Relaxed point defects in RbRhTe2 (R-3m)

Each is one defect in a periodic cell, named by the atoms that it adds and removes. Nearby atoms may have rearranged, and its site needn't be the most stable one. Unless it was free, the lattice is the bulk crystal's, which may come from another functional.

Rh in place of one Rb atom (Rb11Rh13Te24, charge +3, atomic moments summing to 0.7 μB), relaxed in r2SCAN+rVV10:
48
Lattice="-8.2195 2.3728 -7.91 -2.0549 -8.3047 -7.91 -10.2743 1.1864 7.91" pbc="T T T"
Te -12.282 -4.788 -13.056
Rh -10.279 -3.574 -11.769
Te -6.164 -5.891 -10.591
Te -8.183 -2.393 -10.586
Te -10.308 -5.949 -10.503
Rb -12.37 -4.694 -7.94
Rb -8.196 -4.733 -7.937
Rb -14.364 -1.174 -7.879
Rb -4.066 -4.854 -7.815
Rb -16.585 -4.674 -7.831
Rb -10.164 -1.164 -7.82
Rb -6.235 -1.098 -7.813
Te -14.426 -3.561 -5.256
Te -16.462 -0.032 -5.254
Te -8.193 -7.074 -5.239
Te -18.591 -3.617 -5.17
Te -10.22 -3.557 -5.238
Te -6.136 -3.544 -5.232
Te -12.307 0.015 -5.164
Te -8.236 0.066 -5.147
Rh -12.321 -2.369 -4.067
Rh -14.378 1.195 -4.063
Rh -6.145 -5.908 -3.95
Rh -16.47 -2.388 -3.993
Rh -8.188 -2.362 -3.952
Rh -4.076 -2.355 -4.014
Rh -14.425 -5.873 -3.917
Rh -10.235 -5.907 -3.912
Rh -10.316 1.166 -3.868
Rh -6.183 1.188 -3.858
Te -8.188 -4.724 -2.665
Te -4.109 -4.694 -2.655
Te -10.289 -1.263 -2.664
Te -14.389 -1.188 -2.716
Te -6.115 -1.213 -2.653
Te -12.404 2.402 -2.659
Te -12.302 -4.634 -2.599
Te -16.329 2.341 -2.595
Te -2.181 -1.261 -2.501
Rb -8.197 -0.06 -0.03
Rb -12.376 -0.03 0.011
Rb -10.285 -3.717 0.075
Rb -4.032 0.086 0.09
Te -10.265 1.189 2.645
Te -12.289 -2.424 2.704
Te -14.407 1.245 2.704
Rh -10.247 -1.253 3.996
Rh -10.302 1.17 5.206

Rh in place of one Rb atom (Rb11Rh13Te24, charge +1, atomic moments summing to 0.8 μB), loosely relaxed in r2SCAN+rVV10:
48
Lattice="-8.2195 2.3728 -7.91 -2.0549 -8.3047 -7.91 -10.2743 1.1864 7.91" pbc="T T T"
Te -12.276 -4.78 -13.075
Rh -10.275 -3.561 -11.786
Te -6.15 -5.903 -10.557
Te -8.189 -2.37 -10.554
Te -10.283 -5.941 -10.506
Rb -12.359 -4.717 -7.917
Rb -8.208 -4.735 -7.926
Rb -14.358 -1.173 -7.876
Rb -10.161 -1.114 -7.861
Rb -4.064 -4.861 -7.843
Rb -16.589 -4.691 -7.838
Rb -6.236 -1.084 -7.84
Te -8.19 -7.108 -5.253
Te -14.414 -3.56 -5.256
Te -10.246 -3.536 -5.252
Te -16.457 -0.029 -5.256
Te -18.568 -3.602 -5.177
Te -6.169 -3.564 -5.231
Te -12.284 0.026 -5.208
Te -8.225 0.066 -5.167
Rh -16.468 -2.387 -3.972
Rh -4.13 -2.396 -4.016
Rh -12.341 -2.341 -4.027
Rh -14.365 1.154 -4.031
Rh -14.399 -5.92 -3.944
Rh -10.261 -5.923 -3.922
Rh -6.155 -5.934 -3.942
Rh -8.209 -2.358 -3.945
Rh -10.289 1.182 -3.875
Rh -6.162 1.185 -3.878
Te -4.116 -4.717 -2.65
Te -14.401 -1.197 -2.69
Te -8.193 -4.725 -2.646
Te -12.305 -4.629 -2.65
Te -10.294 -1.234 -2.648
Te -6.131 -1.209 -2.649
Te -2.162 -1.229 -2.562
Te -16.322 2.35 -2.645
Te -12.388 2.378 -2.645
Rb -12.362 -0.022 0.029
Rb -8.208 -0.043 -0.006
Rb -10.307 -3.715 0.064
Rb -3.997 0.071 0.057
Te -12.318 -2.419 2.684
Te -14.412 1.21 2.683
Te -10.275 1.184 2.678
Rh -10.27 -1.202 3.954
Rh -10.271 1.188 5.433
